Relaxed surfaces of HfNiSn (F-43m)

Miller indices refer to the conventional cell with roughly a = 6.1 Å. A slab's termination, or an adsorbate's site, needn't be the most stable one. Unless it was free, the lattice is the bulk crystal's, which may come from another functional.

A (111) slab (4 Hf, 4 Ni and 4 Sn atoms), relaxed in r2SCAN with the first 6 atoms held:
12
Lattice="4.2968 0 0 -2.1484 3.7211 0 0 0 27.2791" pbc="T T F"
Sn 2.148 1.24 11.008
Ni 0 0 11.885
Hf 0 2.481 12.762
Sn 0 0 14.517
Ni 0 2.481 15.394
Hf 2.148 1.24 16.271
Sn 0 2.481 7.687
Ni 2.148 1.24 8.39
Hf 0 0 9.229
Sn 0 2.481 18.021
Ni 2.148 1.24 18.963
Hf 0 0 19.7

A (100) slab (10 Hf, 10 Ni and 10 Sn atoms), relaxed in r2SCAN:
30
Lattice="6.0766 0 0 0 6.0766 0 0 0 30.1915" pbc="T T F"
Ni 1.519 4.557 7.751
Sn 3.109 0.07 8.899
Sn 6.006 2.968 8.899
Hf 3.013 3.063 9.101
Hf 0.025 6.051 9.101
Ni 1.519 1.519 10.562
Ni 4.557 4.557 10.562
Hf 0.008 3.046 12.037
Hf 3.03 6.069 12.037
Sn 6.072 0.004 12.079
Sn 3.043 3.034 12.079
Ni 4.557 1.519 13.567
Ni 1.519 4.557 13.574
Hf 0 0 15.096
Sn 3.041 0 15.096
Hf 3.039 3.038 15.096
Sn 6.074 3.038 15.096
Ni 1.519 1.519 16.618
Ni 4.557 4.557 16.624
Sn 3.043 3.042 18.112
Sn 6.072 6.072 18.112
Hf 3.03 0.008 18.154
Hf 0.008 3.03 18.154
Ni 4.557 1.519 19.63
Ni 1.519 4.557 19.63
Hf 0.025 0.025 21.091
Hf 3.013 3.013 21.091
Sn 6.006 3.108 21.292
Sn 3.109 6.006 21.292
Ni 1.519 1.519 22.44

A (110) slab (7 Hf, 7 Ni and 7 Sn atoms), relaxed in r2SCAN:
21
Lattice="4.2968 0 0 0 6.0766 0 0 0 27.8904" pbc="T T F"
Sn 0 3.068 7.36
Hf 0 0.03 7.595
Ni 2.148 1.497 7.637
Hf 2.148 3.016 9.613
Ni 0 4.587 9.642
Sn 2.148 6.045 9.682
Hf 0 0.004 11.803
Ni 2.148 1.51 11.801
Sn 0 3.038 11.788
Hf 2.148 3.031 13.945
Ni 0 4.556 13.945
Sn 2.148 6.068 13.945
Hf 0 0.004 16.088
Ni 2.148 1.51 16.089
Sn 0 3.038 16.102
Ni 0 4.587 18.249
Sn 2.148 6.045 18.209
Hf 2.148 3.016 18.278
Hf 0 0.03 20.296
Ni 2.148 1.497 20.254
Sn 0 3.068 20.53

A (331) slab (10 Hf, 10 Ni and 10 Sn atoms), relaxed in r2SCAN with the first 12 atoms held:
30
Lattice="4.2968 0 0 2.1484 9.3647 0 0 0 28.2436" pbc="T T F"
Sn 4.297 3.943 11.682
Ni 2.148 2.464 12.031
Hf 4.297 0.986 12.379
Sn 2.148 7.393 13.076
Ni 4.297 5.915 13.425
Hf 2.148 4.436 13.773
Sn 2.148 1.479 14.47
Ni 0 0 14.819
Hf 4.297 7.886 15.167
Sn 4.297 4.929 15.864
Ni 2.148 3.45 16.213
Hf 4.297 1.972 16.561
Sn 4.297 2.784 7.637
Ni 2.148 1.439 7.986
Hf 2.148 9.271 8.301
Sn 2.148 6.379 8.743
Ni 4.297 4.893 9.228
Hf 2.148 3.488 9.558
Sn 2.148 0.479 10.332
Ni 2.148 8.38 10.635
Hf 4.297 6.869 10.937
Sn 2.148 8.384 17.278
Ni 4.297 6.927 17.626
Hf 2.148 5.413 17.971
Sn 2.148 2.389 18.604
Ni 4.297 0.96 19.037
Hf 4.297 8.835 19.382
Sn 4.297 5.911 20.159
Ni 2.148 4.339 20.253
Hf 4.297 2.964 20.571

A (210) slab (20 Hf, 20 Ni and 20 Sn atoms), relaxed in r2SCAN:
60
Lattice="6.0766 0 0 0 13.5877 0 0 0 28.5877" pbc="T T F"
Ni 4.442 1.916 7.675
Sn 2.85 13.472 7.969
Sn 5.955 6.773 8.064
Hf 5.968 0.102 8.366
Hf 2.92 6.962 8.38
Ni 1.571 4.855 8.97
Ni 4.577 11.597 8.966
Sn 0.031 2.839 9.425
Sn 3.053 9.588 9.463
Hf 3.048 2.649 9.58
Hf 0.04 9.414 9.559
Ni 1.491 0.685 10.243
Ni 4.546 7.492 10.271
Sn 3.109 5.421 10.921
Hf 0.057 5.456 10.875
Sn 0.06 12.183 10.916
Hf 3.089 12.249 10.854
Ni 4.583 3.391 11.569
Ni 1.539 10.18 11.576
Hf 0.006 1.371 12.229
Sn 3.05 1.355 12.27
Sn 0.017 8.155 12.279
Hf 3.05 8.166 12.265
Ni 1.553 6.12 12.936
Ni 4.588 12.909 12.926
Sn 0.03 4.08 13.604
Hf 3.066 4.075 13.614
Hf 0.028 10.869 13.623
Sn 3.066 10.875 13.613
Ni 1.536 2.035 14.285
Ni 4.574 8.835 14.303
Hf 3.066 0.001 14.964
Hf 0.028 6.795 14.974
Sn 3.068 6.79 14.984
Sn 0.028 13.583 14.975
Ni 4.591 4.75 15.652
Ni 1.55 11.549 15.662
Hf 0.012 2.704 16.323
Sn 3.055 2.715 16.309
Sn 0.011 9.515 16.317
Hf 3.044 9.499 16.358
Ni 4.577 0.69 17.012
Ni 1.545 7.479 17.019
Sn 0.071 5.449 17.667
Hf 3.096 5.414 17.713
Hf 0.051 12.209 17.734
Sn 3.098 12.274 17.671
Ni 1.508 3.378 18.316
Ni 4.529 10.185 18.345
Hf 3.078 1.456 19.029
Hf 0.01 8.221 19.007
Sn 0.015 1.282 19.125
Sn 3.069 8.032 19.163
Ni 4.609 6.015 19.617
Ni 1.538 12.861 19.622
Hf 5.959 3.908 20.208
Hf 2.93 10.768 20.221
Sn 2.917 4.097 20.523
Sn 5.888 10.986 20.619
Ni 1.404 8.955 20.913
